Relaxed structures: Fm-3m Ir2P(111) on P-3m1 La2O3(0001)

1 cell of Ir2P(111) on 1 of La2O3(0001), with [01-1] along [11-20]; the film is strained by +0.3% and +0.3% in the plane and −0.3% along its normal. The learned potential PET-MAD placed the film on the substrate, for up to three pairs of terminations. DFT then relaxed up to 6 Å on each side of the interface, with the rest of the substrate held and the rest of the film rigid, and the same atoms of each slab alone.

The interface (8 Ir, 6 La, 9 O and 4 P atoms), relaxed in r2SCAN+rVV10:
27
Lattice="3.9241 0 0 -1.9621 3.3984 0 0 0 43.2" pbc="T T F"
O -0.001 2.262 6.901
La 1.959 1.127 7.529
O 0.003 0.007 9.064
La -0.003 2.263 10.558
O 1.964 1.134 11.231
O 0 2.266 12.997
La 1.962 1.133 13.655
O 0 0 15.146
La 0 2.266 16.636
O 1.962 1.133 17.295
O -0.001 2.279 19.077
La 1.961 1.147 19.738
O -0.003 0.036 21.217
La -0.006 2.321 22.718
O 1.953 1.181 23.19
Ir 2.016 1.388 25.304
P 0.042 2.501 26.087
Ir 0.04 0.235 26.908
Ir 0.038 2.504 28.476
P 0.038 0.244 29.294
Ir 1.998 1.377 30.071
Ir 0.032 0.251 31.675
P 1.993 1.384 32.458
Ir 0.034 2.516 33.273
Ir 1.998 1.385 34.808
P 0.037 2.518 35.704
Ir 0.037 0.251 36.354

The strained slab of Fm-3m Ir2P(111) alone (8 Ir and 4 P atoms), relaxed in r2SCAN+rVV10:
12
Lattice="3.9241 0 0 -1.9621 3.3984 0 0 0 24" pbc="T T F"
Ir 1.984 1.517 6.521
P 0.02 2.65 7.214
Ir 0.021 0.384 8.032
Ir 0.017 2.652 9.589
P 0.018 0.386 10.413
Ir 1.976 1.521 11.189
Ir 0.021 0.384 12.796
P 1.982 1.518 13.579
Ir 0.023 2.65 14.394
Ir 1.987 1.519 15.93
P 0.026 2.651 16.825
Ir 0.027 0.384 17.476
